Zr4Mo3 (I4/mmm)

Zr4Mo3 was derived from V4W3 (I4/mmm; itself a constructed crystal) by replacing W by Mo, then replacing V by Zr.

The geometry is from r2SCAN (VASP, 500 eV cutoff) under symmetry constraints. Values from PBEsol (VASP), the machine-learned potential PET-OMat-S and N12 (VASP) follow a separate relaxation.

Computing times, on virtual CPUs of a shared AMD EPYC server
Method | k-points | One run
r2SCAN (VASP) | 12×12×12 | 2.7 min on 12 CPUs
PBEsol (VASP) | 12×12×12 | 2.9 min on 6 CPUs
N12 (VASP) | 12×12×12 | 2.8 min on 8 CPUs
PET-OMat-S | n/a | under 1 s on 1 CPU
One run is the wall time to compute the 7-atom cell from scratch, at fixed geometry with those k-points, plus any analysis of its bands, orbitals and charges, which differs between methods.

N12 is a nonseparable gradient functional of the Minnesota family, fitted to molecules and solids. The density of states is a broadened average over interpolated bands, and can be 20% or more from the value at the Fermi level itself.

{"space_group": "I4/mmm (No. 139)", "abc_angstrom": [3.294, 3.294, 25.102], "angles": [90, 90, 90], "sites": [["Zr", "4e", 0, 0, 0.1502], ["Zr", "4e", 0, 0, 0.4355], ["Mo", "2a", 0, 0, 0], ["Mo", "4e", 0, 0, 0.2781]]}

At 0 K, PET-OMat-S finds it unstable against strain. In r2SCAN it is unstable against its elements.

Property | Method and value
Formation energy (eV/atom) | r2SCAN gives 0.037, PBEsol gives 0.010, PET-OMat-S gives 0.023, N12 gives 0.008
Volume per atom (Å³) | r2SCAN gives 19.45, PBEsol gives 18.73, PET-OMat-S gives 19.48, N12 gives 19.05
Density of states at E_F (states/eV per atom) | r2SCAN gives 1.30, PBEsol gives 1.29, N12 gives 1.39

It has no band gap in r2SCAN, and the states at the Fermi level are mainly Zr d and Mo d.